Relaxed structures: amorphous Si65Al18Ca17 oxide

A learned potential made each cell by melting and quenching, and DFT then relaxed it at 0 K.

A cell of the glass, with its volume free (Al6Ca6O63Si24), relaxed in r2SCAN+rVV10:
99
Lattice="11.3787 0 0 0 11.3787 0 0 0 11.3787" pbc="T T T"
Si 11.131 2.038 0.115
O 0.897 3.159 0.116
O 5.238 3.665 0.255
Si 4.455 2.242 0.518
O 9.732 2.722 0.583
O 3.093 5.293 0.557
O 0.189 0.813 1.123
Al 2.094 3.94 1.111
Si 5.448 7.18 1.113
O 0.084 9.496 1.108
O 5.216 1.057 1.242
Si 9.24 4.154 1.187
O 4.294 8.308 1.161
O 6.912 7.885 1.267
Ca 5.443 10.247 1.298
O 3.209 2.625 1.52
O 10.485 4.813 2.003
Si 0.264 10.845 1.978
O 8.015 3.97 2.184
O 5.071 6.132 2.304
O 1.63 4.986 2.448
Ca 2.856 6.946 2.46
Si 7.627 8.224 2.725
O 7.451 9.877 2.699
O 1.701 10.68 2.757
O 9.105 7.697 2.878
Si 0.184 5.176 3.136
O 10.457 10.815 3.071
Ca 4.245 1.417 3.509
O 5.125 10.696 3.493
O 0.112 6.68 3.719
Al 7.949 4.233 3.87
O 6.697 7.632 3.9
Si 6.671 10.704 3.905
O 7.23 0.818 4.028
Al 5.64 6.259 3.959
O 0.278 4.033 4.316
Al 9.923 7.268 4.38
Si 2.067 10.522 4.353
O 6.395 4.801 4.468
O 9.158 5.395 4.493
O 2.894 9.124 4.523
Si 10.425 10.453 4.64
O 4.145 6.883 4.681
O 2.643 0.469 4.996
O 8.352 2.997 5.033
O 9.842 9.022 5.047
O 0.623 10.349 5.159
Al 8.335 1.297 5.289
O 7.122 9.979 5.287
O 9.835 0.371 5.414
O 4.357 2.638 5.398
Si 3.763 8.182 5.547
Si 0.641 4.214 5.866
Si 9.427 5.262 6.133
O 1.372 5.624 6.179
O 9.951 6.797 6.196
O 1.626 2.95 6.293
Ca 6.482 3.433 6.266
O 4.979 8.923 6.32
Si 3.291 2.884 6.541
Si 6.567 9.146 6.538
O 10.595 4.199 6.637
Ca 0.77 0.705 6.682
O 7.442 1.233 6.841
O 2.76 7.783 6.753
O 7.388 7.809 6.871
O 8.124 5.026 7.046
O 3.611 4.386 7.125
Si 1.639 6.783 7.254
Ca 9.672 8.735 7.327
O 3.418 1.768 7.78
O 0.34 7.695 7.82
O 7.037 10.094 7.798
O 5.73 5.77 7.897
Al 7.35 6.374 7.876
O 10.716 10.953 7.986
Si 7.207 0.305 8.139
Si 4.684 4.662 8.301
O 5.473 3.19 8.44
O 5.771 0.675 8.829
O 1.878 6.219 8.794
Si 4.642 1.825 8.896
O 8.456 0.427 9.174
O 8.294 6.825 9.27
Si 0.552 6.996 9.339
Si 10.044 0.042 9.365
O 3.92 4.822 9.66
O 10.737 6.01 9.751
O 10.845 1.289 10.054
O 10.062 10.098 10.341
O 3.977 1.813 10.36
O 0.661 8.215 10.383
Si 9.296 6.414 10.46
O 5.475 6.291 11.132
Si 4.471 5.021 11.156
Si 10.769 8.906 11.17
O 8.83 5.17 11.353
O 9.667 7.74 11.355

A cell of the glass, with its volume free (Al6Ca6O61Si23), relaxed in r2SCAN+rVV10:
96
Lattice="11.1356 0 0 0 11.1356 0 0 0 11.1356" pbc="T T T"
Si 4.896 0.981 0.123
O 1.954 7.51 0.118
O 10.74 8.754 0.145
O 1.085 1.695 0.359
Si 0.394 7.296 0.398
O 8.149 8.233 0.432
O 5.865 4.783 0.479
Ca 4.272 6.608 0.462
O 9.908 1.931 1.338
O 4.749 1.252 1.72
Si 0.297 1.358 1.74
O 7.217 1.847 1.868
O 0.007 6.707 1.851
Si 7.496 8.295 1.895
O 6.238 7.302 2.074
O 0.159 10.935 2.059
O 6.887 9.778 2.187
Si 8.709 1.996 2.475
Ca 6.607 4.707 2.5
Si 5.866 1.651 2.839
O 4.42 5.99 2.816
O 0.993 2.135 2.984
O 8.587 7.754 2.977
O 8.7 3.529 3.115
O 4.213 9.641 3.054
Si 0.334 6.172 3.336
Si 5.792 9.973 3.382
O 1.919 6.19 3.491
O 8.982 0.897 3.576
O 5.684 3 3.645
O 10.949 4.672 3.598
Al 0.144 10.153 3.623
O 1.62 9.251 3.708
Al 5.504 7.216 3.777
O 5.965 0.369 3.876
O 2.765 0.479 4.038
Si 3.364 5.817 4.023
Si 2.983 9.992 4.133
Si 1.5 1.433 4.388
Si 9.715 3.964 4.369
O 10.715 7.122 4.4
Si 9.39 8.032 4.36
O 9.834 9.551 4.402
O 6.572 5.968 4.497
O 6.137 8.809 4.478
O 0.269 0.396 4.807
O 3.541 4.42 4.768
O 4.014 7.032 4.966
Al 9.72 1.017 5.145
O 8.922 5.083 5.216
O 10.1 2.719 5.257
O 1.796 2.409 5.578
Si 7.745 6.079 5.603
O 8.399 7.601 5.64
O 3.426 9.611 5.636
Ca 5.547 3.59 5.86
Al 2.412 3.923 5.998
O 1.413 5.314 6.205
O 8.743 0.349 6.409
Al 3.652 8.068 6.387
O 7.218 2.527 6.524
Ca 7.081 9.724 6.601
O 7.012 5.605 6.965
O 5.128 8.129 7.323
Si 7.993 1.48 7.436
O 3.528 3.749 7.378
Si 1.381 6.192 7.543
O 2.36 7.5 7.46
O 10.994 6.652 7.856
O 6.928 0.419 8.145
O 9.03 1.976 8.544
Si 7.206 5.454 8.583
O 1.808 5.18 8.773
Si 2.919 4.004 8.864
O 8.78 5.542 8.905
Si 5.591 8.047 8.889
O 6.792 9.122 8.902
O 6.545 4.075 9.091
Si 9.985 6.598 9.105
O 6.305 6.616 9.249
O 9.336 8.088 9.208
O 1.196 0.106 9.471
O 2.327 2.613 9.452
Al 7.102 10.672 9.633
Ca 2.389 9.208 9.818
O 4.042 4.608 9.88
Ca 10.217 1.088 9.99
O 4.411 8.247 9.952
Si 2.043 1.222 10.237
Si 5.488 3.938 10.331
O 8.791 10.446 10.276
O 5.22 2.369 10.505
O 10.779 6.282 10.478
Si 9.257 8.922 10.599
O 3.411 0.482 10.74
O 5.98 11.033 10.871

A cell of the glass, with its volume free (Al6Ca7O64Si24), relaxed in r2SCAN+rVV10:
101
Lattice="11.0546 0 0 0 11.0546 0 0 0 11.0546" pbc="T T T"
O 0.657 7.487 0.033
O 3.901 9.863 0.017
O 10.282 9.814 0.133
O 9.196 4.392 0.271
Ca 9.098 0.835 0.449
Si 1.247 1.601 0.971
O 1.649 3.163 1.257
O 2.556 0.776 1.512
O 2.731 5.394 1.531
O 4.148 7.694 1.474
O 11.002 1.007 1.636
Si 0.303 6.922 1.593
Al 4.601 9.347 1.57
O 6.163 10.046 1.727
O 11.008 5.403 1.795
O 8.659 2.694 2.036
Al 9.408 4.488 2.049
O 10.047 7.832 2.011
O 4.087 3.367 2.173
Si 2.545 3.996 2.321
O 8.226 5.846 2.328
Al 3.079 6.846 2.517
O 1.493 7.624 2.471
Ca 11.011 9.942 2.557
O 8.189 0.219 2.709
Si 8.79 7.202 2.879
Si 7.179 9.98 2.938
Si 2.931 0.303 3.014
O 7.848 8.526 2.95
O 3.777 9.991 2.984
Si 7.955 1.827 3.159
O 6.354 2.128 3.22
Si 4.871 2.7 3.435
O 3.948 1.381 3.785
O 2.018 3.78 3.822
O 9.807 4.234 3.803
O 1.66 0.013 3.946
O 3.642 6.202 3.999
O 9.419 7.047 4.397
O 6.589 10.182 4.464
O 8.634 1.978 4.639
O 4.923 3.885 4.586
O 9.989 9.692 4.742
Si 9.735 3.167 4.934
Si 4.71 5.54 4.964
O 6.07 6.401 5.013
O 0.138 2.397 5.127
Si 1.582 3.208 5.296
Si 9.508 8.315 5.379
Ca 3.73 10.703 5.627
Ca 0.332 0.166 5.756
Si 6.829 9.554 5.928
O 2.613 2.248 6.024
O 7.877 8.282 5.966
O 1.217 4.515 6.222
O 9.439 3.711 6.449
O 4.137 5.389 6.501
Al 6.989 6.42 6.477
O 5.4 9.104 6.527
O 5.216 0.955 6.69
O 10.396 7.962 6.692
Ca 4.583 3.088 6.818
O 6.906 4.591 6.763
O 1.985 10.051 6.825
O 7.434 10.613 7.032
Si 8.371 4.44 7.38
O 8.658 6.156 7.367
Si 6.245 0.4 7.757
Si 0.991 4.612 7.819
Si 10.007 6.992 7.92
Al 3.691 6.122 8.013
O 6.147 6.963 7.953
O 0.553 0.58 8.159
O 11.001 5.78 8.183
O 3.561 7.855 8.233
Al 5.178 8.57 8.244
Si 1.696 10.453 8.336
O 0.593 3.209 8.479
O 2.348 5.112 8.565
O 6.803 1.532 8.754
O 5.412 10.377 8.812
O 8.463 3.966 8.876
O 3.011 0.095 9.016
O 4.683 3.157 9.067
Si 0.167 1.811 9.203
O 9.864 7.919 9.233
O 1.143 9.273 9.345
O 4.518 5.798 9.632
Si 5.962 6.582 9.614
O 9.751 1.676 9.685
Si 5.834 2.342 9.806
O 5.655 8.111 9.989
Si 4.287 10.94 9.974
O 7.161 5.758 10.24
Si 10.91 8.705 10.254
O 1.302 1.66 10.4
Ca 3.119 4.013 10.434
Si 7.965 4.323 10.383
Ca 3.053 7.778 10.502
O 5.01 1.173 10.637
O 6.817 3.184 10.766

A cell of the glass, with its volume free (Al6Ca6O61Si23), relaxed in r2SCAN+rVV10:
96
Lattice="10.9083 0 0 0 10.9083 0 0 0 10.9083" pbc="T T T"
O 9.613 6.155 0.297
O 1.266 4.489 0.613
O 9.118 0.612 0.772
O 7.621 4.127 0.769
O 4.477 10.34 0.764
O 2.055 2.106 0.917
O 2.426 6.782 0.925
Ca 4.481 2.001 1.041
O 7.814 8.631 1.044
O 0.089 8.36 1.136
Si 10.317 6.95 1.459
Si 1.801 5.498 1.737
O 6.813 0.161 2.11
Si 8.394 0.415 2.215
Si 6.894 4.345 2.236
O 6.467 5.955 2.204
O 5.015 8.212 2.249
O 5.678 3.339 2.272
Al 5.37 9.959 2.303
O 0.414 6.05 2.4
Al 1.726 1.577 2.56
Si 8.351 8.532 2.56
O 9.264 7.229 2.727
O 0.816 0.127 2.828
O 3.439 1.417 2.95
O 2.8 5.033 2.905
O 9.071 9.948 2.888
Ca 1.562 8.867 2.957
Si 5.919 7.191 3.075
O 9.114 1.351 3.382
O 0.953 2.836 3.447
O 8.066 4.177 3.367
O 7.111 8.305 3.562
O 4.831 10.393 3.91
Al 10.516 0.03 4.093
O 2.45 7.335 4.127
Si 4.014 0.805 4.339
Al 8.656 2.829 4.337
Si 2.526 5.796 4.392
Ca 9.839 5.923 4.626
O 5.586 6.661 4.556
O 10.786 9.288 4.708
Si 0.72 3.484 4.89
O 1.113 5.079 4.873
O 10.017 3.613 5.128
O 2.688 0.401 5.191
O 4.858 1.892 5.173
O 7.499 2.191 5.426
O 3.61 5.299 5.486
O 0.101 0.816 5.595
O 5.964 4.263 5.817
Si 5.148 5.664 5.787
O 8.964 7.737 5.761
Si 6.07 2.636 5.936
O 1.641 2.77 6.034
Si 1.584 1.134 6.148
Ca 6.872 8.421 6.097
Si 10.355 8.523 6.086
O 0.602 7.46 6.426
O 5.542 6.582 7.052
O 7.671 10.106 7.336
O 10.269 9.502 7.435
O 5.9 2.208 7.528
O 2.094 0.729 7.629
O 1.639 5.263 7.721
O 3.98 3.854 8.014
Al 0.708 6.69 7.972
Si 8.977 10.163 8.196
O 10.017 6.524 8.515
Si 2.604 4.461 8.647
Si 4.884 2.667 8.662
Si 2.805 0.388 9.037
O 9.696 0.533 9.002
O 3.895 10.062 8.974
Ca 5.627 5.939 9.112
O 7.806 4.711 9.166
O 1.635 7.556 9.329
O 3.949 1.588 9.422
O 1.866 3.242 9.406
Al 8.856 6.07 9.641
O 8.852 9.254 9.617
O 3.335 5.543 9.713
O 7.401 7.126 9.807
O 5.694 3.38 9.937
O 7.978 2.152 9.958
Ca 0.284 9.343 10.046
O 6.245 9.464 10.003
O 1.725 0.042 10.128
Si 7.333 3.59 10.204
Si 9.386 1.452 10.304
Si 2.816 6.999 10.277
O 4.187 7.891 10.286
Si 4.651 9.487 10.285
Si 7.561 8.622 10.353
O 10.557 2.523 10.609
Si 1.174 3.017 10.849
